Relaxed surfaces of FeV2Mo6Mn (R3m)

Miller indices refer to the conventional cell with roughly a = 4.4 Å, c = 26.7 Å. A slab's termination, or an adsorbate's site, needn't be the most stable one. Unless it was free, the lattice is the bulk crystal's, which may come from another functional.

A (0001) slab (2 Fe, 2 Mn, 12 Mo and 4 V atoms, net moment 5.3 μB), relaxed in r2SCAN with the first 10 atoms held:
20
Lattice="4.3654 0 0 -2.1827 3.7805 0 0 0 31.4049" pbc="T T F"
Mo 2.183 1.26 11.658
Mo 0 0 12.506
Mo 0 2.52 13.467
Mo 2.183 1.26 14.378
Mo 0 0 15.236
Fe 0 2.52 16.169
V 2.183 1.26 17.012
Mo 0 0 17.874
V 0 2.52 18.712
Mn 2.183 1.26 19.607
Fe 0 0 7.525
V 0 2.52 8.199
Mo 2.183 1.26 8.987
V 0 0 9.845
Mn 0 2.52 10.708
Mo 0 0 20.555
Mo 0 2.52 21.394
Mo 2.183 1.26 22.439
Mo 0 0 23.18
Mo 0 2.52 23.902

A (1 0 -1 10) slab (5 Fe, 5 Mn, 30 Mo and 10 V atoms, net moment 12.8 μB), relaxed in r2SCAN with the first 10 atoms held:
50
Lattice="4.3654 0 0 0 15.4154 0 0 0 23.3878" pbc="T T F"
Fe 0 6.217 11.645
Mo 2.183 1.57 11.676
Mo 0 3.125 11.657
Mo 2.183 4.65 11.681
V 2.183 7.733 11.681
Mo 0 9.259 11.703
V 2.183 10.773 11.743
Mn 0 12.318 11.738
Mo 2.183 13.884 11.703
Mo 0 15.402 11.736
Fe 0 0.021 7.425
V 2.183 1.556 7.393
Mo 0 3.101 7.431
V 2.183 4.627 7.427
Mn 0 6.181 7.443
Mo 2.183 7.711 7.393
Mo 2.183 10.806 7.362
Mo 0 12.371 7.359
Mo 2.183 13.869 7.354
Mo 0 9.232 7.485
Mo 2.183 0.024 9.488
Mo 0 1.592 9.483
Fe 2.183 3.155 9.475
V 0 4.623 9.504
Mo 2.183 6.192 9.525
Mo 0 10.777 9.51
Mo 2.183 12.303 9.528
Mo 0 13.873 9.484
V 0 7.714 9.562
Mn 2.183 9.22 9.553
Fe 2.183 9.311 13.816
Mo 0 1.53 13.887
Mo 2.183 3.091 13.924
Mo 0 4.679 13.873
Mo 2.183 6.237 13.855
Mo 0 7.773 13.875
V 0 10.796 13.871
Mo 2.183 12.33 13.863
V 0 13.87 13.921
Mn 2.183 15.377 13.913
Mo 0 9.335 15.927
Fe 0 12.343 15.856
Mo 0 15.381 15.945
V 2.183 1.475 16.038
Mo 2.183 4.718 16.031
Mo 0 6.195 16.005
Mo 2.183 7.796 15.996
Mo 2.183 10.848 15.985
V 2.183 13.828 15.978
Mn 0 3.091 16.08

A (11-20) slab (5 Fe, 5 Mn, 30 Mo and 10 V atoms, net moment 13.8 μB), relaxed in r2SCAN:
50
Lattice="7.561 0 0 2.5203 8.8787 0 0 0 23.3107" pbc="T T F"
Mn 2.537 3.513 7.322
Mo 5.071 4.466 7.327
Mo 7.612 5.321 7.34
Mo 2.522 6.26 7.297
Mo 5.012 7.106 7.331
Mo 7.57 7.988 7.325
Fe 7.534 0.045 7.444
V 2.515 0.872 7.39
Mo 5.026 1.759 7.427
V 7.536 2.599 7.379
Mo 6.299 6.241 9.428
Fe 3.779 0.046 9.49
V 6.274 0.893 9.476
Mo 1.261 1.773 9.491
V 3.807 2.616 9.478
Mn 6.297 3.517 9.48
Mo 8.815 4.459 9.455
Mo 3.782 5.285 9.452
Mo 8.811 7.15 9.46
Mo 3.783 7.99 9.466
Fe 7.551 0.064 11.655
V 2.522 0.889 11.655
Mo 5.039 1.772 11.655
V 7.56 2.618 11.655
Mn 2.532 3.508 11.655
Mo 5.052 4.441 11.655
Mo 7.569 5.291 11.655
Mo 2.523 6.241 11.655
Mo 5.036 7.139 11.655
Mo 7.56 8.009 11.655
Fe 3.779 0.046 13.82
V 6.274 0.893 13.834
Mo 1.261 1.773 13.82
V 3.807 2.616 13.833
Mn 6.297 3.517 13.831
Mo 3.783 7.99 13.845
Mo 8.815 4.459 13.856
Mo 3.782 5.285 13.859
Mo 6.299 6.241 13.882
Mo 8.811 7.15 13.851
Fe 7.534 0.045 15.867
V 2.515 0.872 15.921
Mo 5.026 1.759 15.884
V 7.536 2.599 15.931
Mn 2.537 3.513 15.989
Mo 5.071 4.466 15.984
Mo 7.612 5.321 15.97
Mo 2.522 6.26 16.014
Mo 5.012 7.106 15.98
Mo 7.57 7.988 15.986

A (01-12) slab (3 Fe, 3 Mn, 18 Mo and 6 V atoms, net moment 9.2 μB), relaxed in r2SCAN with the first 10 atoms held:
30
Lattice="4.3654 0 0 0 9.2295 0 0 0 24.7894" pbc="T T F"
Mo 2.183 4.046 10.927
V 0 8.725 10.945
Mn 0 1.991 11.654
Mo 2.183 6.672 11.672
Mo 0 4.626 12.401
Mo 2.183 9.21 12.393
Mo 2.183 2.542 13.12
Fe 0 7.225 13.139
V 0 0.443 13.834
Mo 2.183 5.159 13.863
Mo 0 5.18 7.408
V 2.183 0.057 7.54
Mn 2.183 2.934 7.952
Mo 0 7.638 8.107
Mo 2.183 5.737 8.673
Mo 0 0.966 8.796
Mo 0 3.642 9.405
Fe 2.183 8.244 9.599
V 2.183 1.49 10.205
Mo 0 6.203 10.25
Mo 0 3.012 14.539
V 2.183 7.68 14.552
Mn 2.183 1.006 15.302
Mo 0 5.6 15.393
Mo 0 8.218 15.964
Mo 2.183 3.573 16.118
Fe 2.183 6.316 16.607
Mo 0 1.557 16.659
V 2.183 8.824 17.279
Mo 0 3.998 17.376

A (10-11) slab (3 Fe, 3 Mn, 18 Mo and 6 V atoms, net moment 7.8 μB), relaxed in r2SCAN with the first 12 atoms held:
30
Lattice="4.3654 0 0 -2.1827 8.9677 0 0 0 25.4242" pbc="T T F"
Mo 2.183 6.355 10.648
Mn 2.183 3.643 11.033
V 2.183 1.075 11.398
Mo 0 7.434 11.768
Mo 0 4.741 12.15
Mo 0 2.104 12.524
Mo 2.183 8.461 12.895
Mo 2.183 5.758 13.278
V 2.183 3.112 13.654
Fe 2.183 0.593 14.011
Mo 0 6.886 14.391
Mn 0 4.175 14.776
Mn 0 3.074 7.418
V 0 0.453 7.875
Mo 2.183 6.787 8.159
Mo 2.183 4.21 8.518
Mo 2.183 1.551 8.825
Mo 0 7.871 9.161
Mo 0 5.218 9.509
V 0 2.584 9.964
Fe 0 0.072 10.301
V 0 1.6 15.115
Mo 2.183 7.972 15.487
Mo 2.183 5.266 15.984
Mo 2.183 2.637 16.214
Mo 2.183 0.046 16.672
Mo 0 6.401 16.962
V 0 3.688 17.235
Fe 0 1.138 17.475
Mo 2.183 7.465 17.915

A (10-17) slab (4 Fe, 4 Mn, 24 Mo and 8 V atoms, net moment 10.4 μB), relaxed in r2SCAN with the first 16 atoms held:
40
Lattice="4.3654 0 0 -2.1827 12.5158 0 0 0 25.044" pbc="T T F"
Mo 0 8.267 10.507
Mo 2.183 9.837 10.724
Mo 0 11.372 10.975
Mo 0 0.353 11.264
Fe 2.183 1.902 11.501
V 0 3.389 11.8
Mo 2.183 4.888 12.087
V 0 6.371 12.39
Mn 2.183 7.894 12.654
Mo 0 9.442 12.892
Mo 2.183 10.932 13.189
Mo 0 12.501 13.406
Mo 0 1.52 13.657
Mo 2.183 3.017 13.946
Fe 0 4.567 14.183
V 2.183 6.054 14.482
Mn 2.183 2.666 7.381
Mo 0 4.215 7.676
Mo 2.183 5.665 7.922
Mo 0 7.217 8.103
Mo 2.183 8.75 8.369
Mo 0 10.226 8.624
Fe 2.183 11.747 8.932
V 2.183 0.736 9.158
Mo 0 2.242 9.366
V 2.183 3.747 9.73
Mn 0 5.228 9.962
Mo 2.183 6.778 10.209
Mo 0 7.525 14.744
V 2.183 9.051 15.07
Mn 0 10.522 15.316
Mo 2.183 12.104 15.642
Mo 2.183 1.084 15.809
Mo 0 2.654 16.071
Mo 2.183 4.19 16.233
Mo 0 5.662 16.571
Fe 2.183 7.159 16.721
V 0 8.583 17.063
Mo 2.183 10.086 17.281
V 0 11.542 17.526

A (10-14) slab (4 Fe, 4 Mn, 24 Mo and 8 V atoms, net moment 10.2 μB), relaxed in r2SCAN with the first 16 atoms held:
40
Lattice="4.3654 0 0 0 10.2098 0 0 0 27.1088" pbc="T T F"
Mo 0 7.463 11.224
V 0 2.267 11.275
Mn 2.183 3.667 11.93
Mo 2.183 8.831 11.896
Fe 0 0.055 12.531
Mo 0 5.098 12.566
V 2.183 1.41 13.211
Mo 2.183 6.457 13.244
Mo 0 2.782 13.881
Mo 0 7.915 13.865
Mo 2.183 9.329 14.511
V 2.183 4.133 14.563
Mo 0 0.488 15.183
Mn 0 5.533 15.217
Fe 2.183 1.921 15.819
Mo 2.183 6.964 15.854
Mo 0 4.217 7.504
Mo 0 9.274 7.565
Mo 2.183 5.612 7.983
V 2.183 0.443 8.116
Mo 0 6.983 8.637
Mn 0 1.806 8.716
Mo 2.183 3.251 9.166
Fe 2.183 8.406 9.213
Mo 0 4.585 9.939
V 0 9.728 9.9
Mo 2.183 6.033 10.525
Mo 2.183 0.927 10.603
V 0 3.256 16.508
Mo 0 8.35 16.556
Mo 2.183 4.64 17.156
Mo 2.183 9.795 17.18
Mo 0 1.005 17.863
V 0 5.995 17.867
Mo 2.183 2.328 18.476
Mn 2.183 7.365 18.467
Fe 0 3.746 18.9
Mo 0 8.901 19.079
Mo 2.183 0.001 19.626
V 2.183 4.997 19.655

A (2 1 -3 10) slab (9 Fe, 9 Mn, 54 Mo and 18 V atoms, net moment 23.8 μB), relaxed in r2SCAN with the first 30 atoms held:
90
Lattice="10.2098 0 0 -1.8665 11.3978 0 0 0 24.71" pbc="T T F"
Mo 6.964 1.14 11.101
Fe 1.921 1.151 11.067
Mo 0.488 3.424 11.089
Mn 5.533 3.414 11.121
Mo -0.88 5.708 11.075
V 4.133 5.693 11.124
Mo 2.782 7.979 11.101
Mo 7.915 7.984 11.086
V 1.41 10.263 11.088
Mo 6.457 10.253 11.12
Mo 9.781 0.766 12.345
V 3.277 3.045 12.348
Fe 1.921 5.33 12.327
Mo 0.488 7.604 12.348
Mo -0.88 9.887 12.334
Mo 4.648 0.761 12.36
Mo 8.324 3.035 12.379
Mo 6.964 5.32 12.36
Mn 5.533 7.594 12.38
V 4.133 9.872 12.383
Mo 2.354 0.386 13.607
Mn 7.4 0.376 13.639
Mo 0.986 2.669 13.593
V 6 2.654 13.642
Mo -0.429 4.946 13.604
Mo 4.648 4.941 13.619
V 3.277 7.224 13.607
Mo 8.324 7.215 13.638
Fe 1.921 9.51 13.586
Mo 6.964 9.5 13.619
Mn 3.747 2.177 7.433
Mo 7.488 4.515 7.421
Mo 6.071 6.759 7.448
Mo 8.794 2.236 7.454
V 2.291 4.546 7.49
Mo 0.977 6.842 7.512
Mo 4.612 9.016 7.481
V -0.366 9.069 7.498
Fe -1.787 11.343 7.499
Mo 3.267 11.253 7.49
Mo 5.135 4.16 8.526
Mo 8.859 6.462 8.541
Mo 6.038 10.979 8.503
Mo 6.485 1.834 8.56
V 1.412 1.888 8.581
Fe 0.059 4.179 8.591
Mn 3.688 6.428 8.599
Mo 7.465 8.723 8.553
Mo 0.951 10.994 8.62
V 2.299 8.715 8.661
Mo 9.3 1.542 9.804
Mo 2.795 3.807 9.845
Mo 7.898 3.827 9.783
V 1.375 6.119 9.797
Mo 6.451 6.078 9.848
Fe 0.058 8.379 9.846
Mo 5.083 8.377 9.811
Mo -1.375 10.642 9.832
V 4.158 1.499 9.88
Mn 3.664 10.642 9.858
Fe 3.794 2.283 14.831
V 5.114 0.017 14.865
Mo 8.833 2.285 14.869
Mo 2.374 4.544 14.895
Mn 7.393 4.552 14.877
Mo 0.991 6.842 14.858
V 6.033 6.802 14.924
Mo -0.419 9.107 14.909
Mo 4.639 9.106 14.86
Mo -1.859 11.388 14.927
Mo 6.486 1.933 16.095
V 5.1 4.205 16.059
Fe 3.761 6.478 16.083
Mo 1.47 1.962 16.191
Mo -0.016 4.197 16.154
Mo 8.828 6.464 16.167
Mo 2.311 8.753 16.167
Mn 7.376 8.756 16.17
V 5.968 11.016 16.158
Mo 0.971 11.092 16.156
Fe 3.673 10.737 17.115
Mo 4.219 1.629 17.247
V 7.758 3.904 17.236
Mo 6.441 6.102 17.185
Mo 1.431 6.161 17.232
V 5.003 8.36 17.245
Mo 2.871 3.877 17.253
Mo -0.013 8.404 17.287
Mo -1.292 10.693 17.271
Mn 9.233 1.608 17.361

A (10-10) slab (9 Fe, 9 Mn, 54 Mo and 18 V atoms, net moment 23.7 μB), relaxed in r2SCAN with the first 30 atoms held:
90
Lattice="4.3654 0 0 0 26.6362 0 0 0 24.6613" pbc="T T F"
Fe 2.183 0.063 11.071
V 2.183 2.607 11.071
Mo 2.183 5.279 11.071
Mo 2.183 8.009 11.071
Mo 2.183 10.647 11.071
Mo 2.183 13.31 11.071
Mo 2.183 16.03 11.071
V 2.183 18.664 11.071
Mn 2.183 21.258 11.071
Mo 2.183 23.997 11.071
V 0 0.907 12.331
Mn 0 3.501 12.331
Mo 0 6.239 12.331
Fe 0 8.942 12.331
V 0 11.485 12.331
Mo 0 14.158 12.331
Mo 0 16.888 12.331
Mo 0 19.525 12.331
Mo 0 22.189 12.331
Mo 0 24.908 12.331
Mo 2.183 1.768 13.591
Mo 2.183 4.431 13.591
Mo 2.183 7.151 13.591
V 2.183 9.785 13.591
Mn 2.183 12.38 13.591
Mo 2.183 15.118 13.591
Fe 2.183 17.82 13.591
V 2.183 20.364 13.591
Mo 2.183 23.037 13.591
Mo 2.183 25.766 13.591
V 0 2.576 7.398
Mo 0 5.342 7.401
Mo 0 7.979 7.45
Mo 0 13.183 7.442
Mo 0 15.879 7.407
Mn 0 21.172 7.366
Mo 0 23.95 7.424
Mo 0 10.576 7.491
V 0 18.532 7.498
Fe 0 26.596 7.521
Mn 2.183 3.477 8.54
Mo 2.183 6.257 8.488
Mo 2.183 14.11 8.547
Mo 2.183 16.807 8.522
Mo 2.183 22.202 8.515
Mo 2.183 24.849 8.516
V 2.183 0.858 8.567
Fe 2.183 8.914 8.581
V 2.183 11.474 8.589
Mo 2.183 19.5 8.603
Mo 0 4.488 9.735
Mo 0 1.778 9.816
Mo 0 7.171 9.813
V 0 9.808 9.787
Mn 0 12.412 9.82
Mo 0 15.126 9.762
Fe 0 17.825 9.846
V 0 20.368 9.848
Mo 0 23.039 9.793
Mo 0 25.749 9.821
Fe 0 0.023 14.834
Mo 0 5.252 14.843
Mo 0 16.032 14.846
V 0 18.658 14.816
Mn 0 21.254 14.818
V 0 2.585 14.865
Mo 0 7.956 14.91
Mo 0 10.658 14.854
Mo 0 13.349 14.852
Mo 0 23.978 14.896
V 2.183 0.912 16.062
Mn 2.183 3.532 16.105
Fe 2.183 8.928 16.098
V 2.183 11.525 16.09
Mo 2.183 14.246 16.149
Mo 2.183 16.907 16.145
Mo 2.183 19.551 16.051
Mo 2.183 22.266 16.145
Mo 2.183 24.961 16.123
Mo 2.183 6.227 16.169
Fe 0 17.923 17.105
Mo 0 1.835 17.152
Mo 0 4.445 17.244
V 0 9.761 17.215
Mo 0 15.242 17.233
V 0 20.46 17.167
Mo 0 25.864 17.241
Mo 0 7.071 17.258
Mn 0 12.49 17.3
Mo 0 23.18 17.252

A (0 1 -1 20) slab (9 Fe, 9 Mn, 54 Mo and 18 V atoms, net moment 22.5 μB), relaxed in r2SCAN with the first 30 atoms held:
90
Lattice="4.3654 0 0 0 26.7216 0 0 0 24.7422" pbc="T T F"
Mo 2.183 1.711 11.067
Mo 2.183 4.408 11.135
Mo 2.183 9.75 11.129
V 2.183 15.094 11.13
Mo 2.183 17.758 11.105
V 2.183 20.414 11.058
Mn 2.183 23.088 11.065
Mo 2.183 25.774 11.104
Mo 2.183 7.088 11.157
Fe 2.183 12.437 11.172
V 0 16.848 12.315
Mn 0 19.522 12.321
Mo 0 24.867 12.323
Mo 0 0.842 12.391
Mo 0 3.522 12.414
Mo 0 6.184 12.385
Fe 0 8.871 12.428
V 0 11.529 12.386
Mo 0 14.192 12.361
Mo 0 22.208 12.361
Mo 2.183 2.619 13.642
V 2.183 7.963 13.642
Mo 2.183 10.626 13.617
V 2.183 13.282 13.571
Mn 2.183 15.957 13.577
Mo 2.183 18.643 13.617
Mo 2.183 21.302 13.579
Mo 2.183 23.998 13.648
Fe 2.183 5.306 13.684
Mo 2.183 26.678 13.67
V 0 4.371 7.368
Mn 0 7.185 7.364
Mo 0 1.72 7.494
Mo 0 9.901 7.491
Mo 0 12.533 7.48
Mo 0 15.235 7.488
Mo 0 17.857 7.523
V 0 25.805 7.507
Mo 0 20.449 7.552
Fe 0 23.163 7.615
Mn 2.183 3.496 8.525
V 2.183 0.804 8.581
Mo 2.183 6.213 8.592
Mo 2.183 8.892 8.573
Mo 2.183 11.61 8.588
Mo 2.183 14.323 8.641
Mo 2.183 16.948 8.624
Fe 2.183 19.597 8.647
V 2.183 22.219 8.578
Mo 2.183 24.882 8.617
Mo 0 2.571 9.8
Mo 0 5.285 9.8
V 0 18.621 9.814
V 0 23.972 9.819
Mn 0 26.621 9.801
Mo 0 7.993 9.886
Mo 0 10.667 9.906
Mo 0 13.337 9.854
Fe 0 15.99 9.935
Mo 0 21.295 9.86
Mn 0 12.403 14.809
Mo 0 17.741 14.835
Fe 0 1.764 14.93
V 0 4.382 14.876
Mo 0 7.09 14.889
V 0 9.756 14.871
Mo 0 15.078 14.883
Mo 0 20.426 14.894
Mo 0 23.122 14.92
Mo 0 25.821 14.952
V 2.183 0.814 16.132
Mo 2.183 3.477 16.117
V 2.183 6.155 16.098
Mn 2.183 8.789 16.101
Mo 2.183 11.466 16.109
Mo 2.183 14.09 16.089
Mo 2.183 16.812 16.188
Mo 2.183 19.517 16.179
Mo 2.183 22.189 16.167
Fe 2.183 24.905 16.217
V 0 2.48 17.206
Mo 0 7.966 17.218
Mo 0 10.583 17.178
Fe 0 21.236 17.222
Mn 0 5.206 17.27
Mo 0 13.19 17.263
Mo 0 15.889 17.267
Mo 0 18.55 17.254
V 0 24.002 17.304
Mo 0 26.631 17.26

A (11-23) slab (5 Fe, 5 Mn, 30 Mo and 10 V atoms, net moment 13.2 μB), relaxed in r2SCAN with the first 19 atoms held:
50
Lattice="7.561 0 0 -1.2602 9.1431 0 0 0 24.973" pbc="T T F"
Mo 5.041 3.261 10.675
Mo 0 4.084 10.877
Mo 2.52 5.017 11.107
Mo 5.041 5.902 11.324
Mo 0 6.735 11.529
Fe 2.52 7.641 11.752
V 5.041 8.46 11.953
Mo 1.26 0.154 12.159
V 3.781 0.968 12.359
Mn 6.301 1.837 12.573
Mo 1.26 2.74 12.795
Mo 3.781 3.563 12.997
Mo 6.301 4.496 13.226
Mo 1.26 5.381 13.444
Mo 3.781 6.214 13.649
Fe 6.301 7.12 13.871
V 1.26 7.939 14.073
Mo 3.781 8.776 14.278
V 0 0.447 14.479
Mo -0.087 7.831 7.53
Fe 2.384 8.665 7.8
V 6.256 0.243 7.865
Mo 1.198 1.13 8.077
V 3.716 1.976 8.246
Mn 6.279 2.858 8.36
Mo 1.244 3.808 8.615
Mo 3.77 4.606 8.825
Mo 6.267 5.593 8.96
Mo 1.205 6.4 9.171
Mo 3.8 7.176 9.368
Fe 6.276 8.149 9.688
V 1.231 8.944 9.877
Mo 5.039 0.658 10.077
V 0.017 1.492 10.268
Mn 2.513 2.361 10.485
Mn 2.507 1.335 14.68
Mo 5.032 2.223 14.931
Mo -0.002 3.046 15.105
Mo 2.534 3.976 15.415
Mo 5.062 4.854 15.58
Mo 0.022 5.71 15.818
Fe 2.537 6.601 15.875
V 5.072 7.419 16.129
Mo 0.032 8.289 16.298
V 2.524 9.087 16.527
Mn 6.335 0.837 16.789
Mo 1.299 1.735 16.997
Mo 3.828 2.471 17.107
Mo 6.375 3.443 17.355
Mo 1.196 4.22 17.547

A (01-15) slab (4 Fe, 4 Mn, 24 Mo and 8 V atoms, net moment 13.4 μB), relaxed in r2SCAN with the first 20 atoms held:
40
Lattice="4.3654 0 0 2.1827 10.8873 0 0 0 25.4141" pbc="T T F"
Fe 0 -0.001 10.439
Mo 2.183 2.119 10.398
Mn 4.365 4.261 10.373
Mo 2.183 6.441 10.374
Mo 4.365 8.697 10.43
V 4.365 2.073 11.911
Mo 2.183 4.291 11.939
Mo 4.365 6.495 11.958
Mo 2.183 8.667 11.954
V 4.365 10.845 11.955
Mn 2.183 2.074 13.456
Mo 4.365 4.253 13.457
Mo 2.183 6.509 13.513
Fe 4.365 8.698 13.522
Mo 2.183 10.818 13.481
Mo 4.365 2.103 15.022
Mo 2.183 4.307 15.041
Mo 4.365 6.479 15.037
V 2.183 8.657 15.038
V 4.365 10.773 14.994
Mn 2.183 6.39 7.207
Mo 4.365 0.166 7.44
Mo 4.365 8.577 7.41
Fe 2.183 2.159 7.487
Mo 4.365 4.217 7.455
V 2.183 4.23 8.828
Mo 4.365 6.473 8.8
Mo 2.183 8.714 8.77
Mo 4.365 10.865 8.789
V 4.365 2.119 8.865
Mn 2.183 10.776 16.373
Mo 4.365 8.674 16.549
Mo 2.183 2.043 16.564
Mo 4.365 4.27 16.671
Fe 2.183 6.512 16.672
Mo 2.183 4.097 18.007
V 4.365 6.557 17.999
V 2.183 9.088 18.004
Mo 4.365 1.55 18.101
Mo 2.183 0.011 18.17

A (11-26) slab (6 Fe, 6 Mn, 36 Mo and 12 V atoms, net moment 16.6 μB), relaxed in r2SCAN with the first 24 atoms held:
60
Lattice="7.561 0 0 2.5203 9.8939 0 0 0 25.9897" pbc="T T F"
Mo 5.041 2.05 10.833
Fe 6.301 7.061 10.865
Mo 7.561 2.811 11.207
V 8.821 7.818 11.237
Mo 2.52 3.673 11.631
Mo 3.781 8.591 11.617
Mo 5.041 4.491 12.033
V 6.301 9.344 11.987
Mn 6.301 0.253 12.382
Mo 7.561 5.261 12.412
Mo 1.26 1.087 12.792
Fe 2.52 6.098 12.823
Mo 3.781 1.848 13.166
V 5.041 6.855 13.196
Mo 6.301 2.71 13.59
Mo 7.561 7.628 13.576
V 2.52 8.381 13.946
Mo 1.26 3.528 13.992
Mn 5.041 9.183 14.34
Mo 3.781 4.298 14.371
Mo 5.041 0.124 14.751
Fe 6.301 5.135 14.782
Mo 7.561 0.885 15.125
V 8.821 5.892 15.154
Mo 7.623 4.812 7.423
V 8.805 9.525 7.477
Mo 2.423 5.638 7.821
Mo 1.167 0.561 7.909
V 3.689 1.298 8.194
Mo 4.937 6.473 8.199
Mn 6.252 2.139 8.44
Mo 7.506 7.108 8.471
Mo 1.255 3.029 8.832
Fe 2.479 7.991 8.954
Mo 3.76 3.782 9.23
V 4.99 8.745 9.316
Mo 6.278 4.647 9.587
Mo 7.559 9.528 9.675
V 7.6 0.435 10.021
Mo 8.811 5.457 10.073
Mn 2.527 1.204 10.429
Mo 3.79 6.23 10.43
Mo 3.788 6.687 15.529
Mo 2.485 1.729 15.592
Mo 5.019 2.547 15.945
V 6.335 7.433 15.894
Mn 8.84 8.225 16.237
Mo 7.596 3.341 16.362
Fe 2.553 4.178 16.709
Mo 3.729 9.101 16.792
V 5.077 4.931 17.107
Mo 6.365 9.824 17.125
Mo 7.633 5.784 17.413
Mo 6.34 0.762 17.533
V 2.55 6.46 17.735
Mo 1.273 1.58 17.838
Mo 3.842 2.296 18.132
Mn 5.196 7.324 18.206
Mo 7.931 8.204 18.363
Fe 6.31 3.196 18.498

A (0 1 -1 11) slab (6 Fe, 6 Mn, 36 Mo and 12 V atoms, net moment 18.5 μB), relaxed in r2SCAN with the first 23 atoms held:
60
Lattice="4.3654 0 0 2.1827 16.4616 0 0 0 26.6324" pbc="T T F"
Mo 4.365 11.231 11.186
Mo 2.183 15.837 11.368
Mo 2.183 3.995 11.572
Mo 4.365 8.646 11.823
V 2.183 13.25 12.002
Mn 2.183 1.371 12.148
Mo 4.365 6.032 12.415
Fe 2.183 10.673 12.651
V 4.365 15.228 12.754
Mo 4.365 3.392 12.965
Mo 2.183 8.047 13.225
Mo 4.365 12.654 13.407
Mo 4.365 0.812 13.611
Mo 2.183 5.462 13.862
V 4.365 10.067 14.041
Mn 2.183 14.649 14.187
Mo 2.183 2.848 14.454
Fe 4.365 7.489 14.69
V 2.183 12.045 14.793
Mo 2.183 0.208 15.005
Mo 4.365 4.864 15.264
Mo 2.183 9.47 15.446
Mo 4.365 14.09 15.65
Mo 4.365 5.74 7.504
Mo 2.183 10.758 7.679
Mo 4.365 15.002 7.871
Mn 2.183 7.861 7.979
V 4.365 3.205 8.056
Mo 4.365 12.477 8.359
Fe 4.365 0.628 8.692
V 2.183 5.136 8.71
Mo 4.365 9.858 8.868
Mo 2.183 14.478 9.103
Mo 2.183 2.561 9.335
Mo 4.365 7.151 9.482
Mo 2.183 11.898 9.81
V 4.365 16.386 9.898
Mn 4.365 4.514 10.105
Mo 2.183 9.229 10.331
Fe 4.365 13.845 10.638
V 4.365 1.934 10.722
Mo 2.183 6.587 10.934
Mo 4.365 2.281 15.906
V 2.183 6.88 16.074
Mn 4.365 11.483 16.218
Mo 2.183 16.108 16.494
Fe 2.183 4.296 16.743
V 4.365 8.922 16.88
Mo 2.183 13.447 17.046
Mo 2.183 1.672 17.339
Mo 4.365 6.281 17.477
Mo 2.183 10.875 17.722
Mo 4.365 15.502 17.941
V 4.365 3.716 18.041
Mn 2.183 8.232 18.292
Mo 4.365 12.918 18.497
Fe 4.365 0.977 18.569
V 2.183 5.566 18.762
Mo 4.365 10.366 18.923
Mo 2.183 14.715 19.152

A (01-18) slab (5 Fe, 5 Mn, 30 Mo and 10 V atoms, net moment 15.6 μB), relaxed in r2SCAN with the first 20 atoms held:
50
Lattice="4.3654 0 0 0 13.4337 0 0 0 27.023" pbc="T T F"
Mo 0 2.427 11.292
Mo 0 9.122 11.268
Mn 2.183 11.213 11.736
Mo 2.183 4.542 11.787
Mo 0 13.334 12.237
V 0 6.661 12.287
V 2.183 8.731 12.73
Mo 2.183 2.083 12.809
Fe 0 4.212 13.32
Mo 0 10.882 13.267
Mo 2.183 6.285 13.767
Mo 2.183 13.023 13.791
Mn 0 8.376 14.234
Mo 0 1.705 14.286
Mo 2.183 10.497 14.736
V 2.183 3.824 14.786
V 0 5.894 15.229
Mo 0 12.68 15.308
Fe 2.183 1.375 15.819
Mo 2.183 8.045 15.765
V 0 12.304 7.401
V 2.183 0.882 7.838
Mo 2.183 7.724 7.939
Mo 0 3.384 8.399
Fe 0 9.937 8.443
Mo 2.183 5.309 8.805
Mo 2.183 11.951 8.785
Mn 0 0.628 9.194
Mo 0 7.404 9.232
Mo 2.183 2.762 9.706
V 2.183 9.419 9.727
V 0 11.544 10.242
Mo 0 4.958 10.306
Mo 2.183 0.279 10.767
Fe 2.183 7.037 10.848
Mo 0 3.454 16.258
Mo 0 10.187 16.314
Mn 2.183 5.55 16.714
Mo 2.183 12.327 16.85
Mo 0 7.629 17.238
V 0 0.972 17.313
V 2.183 3.089 17.754
Mo 2.183 9.784 17.839
Fe 0 11.86 18.235
Mo 0 5.186 18.289
Mo 2.183 0.665 18.663
Mo 2.183 7.321 18.759
Mo 0 9.168 19.146
Mn 0 2.698 19.269
Mo 2.183 4.879 19.564
